Relaxed structures: Mg4RhCu

Films of Mg4RhCu with (100) faces were cut to different thicknesses. Each has the bulk's composition, and bare surfaces. The in-plane lattice was held at the bulk's, and all atoms relaxed.

The (100) surface of Mg4RhCu (I422), 6.3 Å film, relaxed in r2SCAN (VASP):
12
Lattice="6.3035 0 0 0 5.3963 0 0 0 18.3758" pbc="T T F"
Mg 1.214 1.45 6.601
Mg 5.09 3.946 6.601
Cu 3.152 0 7.622
Rh 3.152 2.698 7.754
Mg 5.214 1.311 8.64
Mg 1.09 4.085 8.64
Mg 2.062 1.387 9.736
Mg 4.241 4.009 9.736
Rh 0 0 10.621
Cu 0 2.698 10.754
Mg 4.366 1.248 11.774
Mg 1.938 4.149 11.774

The (100) surface of Mg4RhCu (I422), 6.3 Å film, relaxed in PBEsol (VASP):
12
Lattice="6.3156 0 0 0 5.3617 0 0 0 18.3758" pbc="T T F"
Mg 1.233 1.441 6.577
Mg 5.083 3.921 6.577
Cu 3.158 0 7.635
Rh 3.158 2.681 7.761
Mg 5.233 1.307 8.628
Mg 1.082 4.055 8.628
Mg 2.075 1.374 9.748
Mg 4.24 3.988 9.748
Rh 0 0 10.615
Cu 0 2.681 10.741
Mg 4.391 1.24 11.798
Mg 1.925 4.122 11.798

The (100) surface of Mg4RhCu (I422), 9.5 Å film, relaxed in r2SCAN (VASP):
18
Lattice="6.3035 0 0 0 5.3963 0 0 0 21.5336" pbc="T T F"
Mg 1.187 1.462 6.621
Mg 5.116 3.935 6.621
Cu 3.152 0 7.604
Rh 3.152 2.698 7.756
Mg 5.202 1.318 8.683
Mg 1.102 4.079 8.683
Mg 2.038 1.348 9.678
Mg 4.266 4.049 9.678
Rh 0 0 10.767
Cu 0 2.698 10.767
Mg 4.266 1.348 11.855
Mg 2.038 4.049 11.855
Mg 1.102 1.318 12.851
Mg 5.202 4.079 12.851
Rh 3.152 2.698 13.777
Cu 3.152 0 13.93
Mg 5.116 1.462 14.913
Mg 1.187 3.935 14.913

The (100) surface of Mg4RhCu (I422), 9.5 Å film, relaxed in PBEsol (VASP):
18
Lattice="6.3156 0 0 0 5.3617 0 0 0 21.5336" pbc="T T F"
Mg 1.2 1.449 6.6
Mg 5.115 3.913 6.6
Cu 3.158 0 7.61
Rh 3.158 2.681 7.757
Mg 5.22 1.31 8.675
Mg 1.096 4.051 8.675
Mg 2.041 1.339 9.683
Mg 4.274 4.023 9.683
Rh 0 0 10.767
Cu 0 2.681 10.767
Mg 4.274 1.339 11.85
Mg 2.041 4.023 11.85
Mg 1.096 1.31 12.858
Mg 5.22 4.051 12.858
Rh 3.158 2.681 13.776
Cu 3.158 0 13.923
Mg 5.115 1.449 14.934
Mg 1.2 3.913 14.934

The (100) surface of Mg4RhCu (I422), 12.6 Å film, relaxed in r2SCAN (VASP):
24
Lattice="6.3035 0 0 0 5.3963 0 0 0 24.6913" pbc="T T F"
Mg 1.145 1.427 6.659
Mg 5.158 3.97 6.659
Cu 3.152 0 7.603
Rh 3.152 2.698 7.736
Mg 5.191 1.32 8.689
Mg 1.112 4.076 8.689
Mg 2.053 1.353 9.683
Mg 4.251 4.043 9.683
Rh 0 0 10.762
Cu 0 2.698 10.754
Mg 4.274 1.348 11.894
Mg 2.03 4.048 11.894
Mg 1.122 1.35 12.798
Mg 5.182 4.046 12.798
Cu 3.152 0 13.937
Rh 3.152 2.698 13.929
Mg 5.205 1.345 15.009
Mg 1.099 4.051 15.009
Mg 2.039 1.378 16.003
Mg 4.264 4.018 16.003
Rh 0 0 16.955
Cu 0 2.698 17.089
Mg 4.297 1.271 18.033
Mg 2.007 4.125 18.033

The (100) surface of Mg4RhCu (I422), 12.6 Å film, relaxed in PBEsol (VASP):
24
Lattice="6.3156 0 0 0 5.3617 0 0 0 24.6913" pbc="T T F"
Mg 1.167 1.424 6.624
Mg 5.149 3.937 6.624
Cu 3.158 0 7.603
Rh 3.158 2.681 7.738
Mg 5.211 1.312 8.676
Mg 1.104 4.05 8.676
Mg 2.055 1.341 9.683
Mg 4.26 4.02 9.683
Rh 0 0 10.762
Cu 0 2.681 10.751
Mg 4.281 1.34 11.89
Mg 2.035 4.022 11.89
Mg 1.123 1.341 12.801
Mg 5.192 4.021 12.801
Cu 3.158 0 13.94
Rh 3.158 2.681 13.93
Mg 5.213 1.34 15.008
Mg 1.103 4.022 15.008
Mg 2.054 1.369 16.015
Mg 4.262 3.993 16.015
Rh 0 0 16.954
Cu 0 2.681 17.088
Mg 4.325 1.256 18.068
Mg 1.991 4.105 18.068
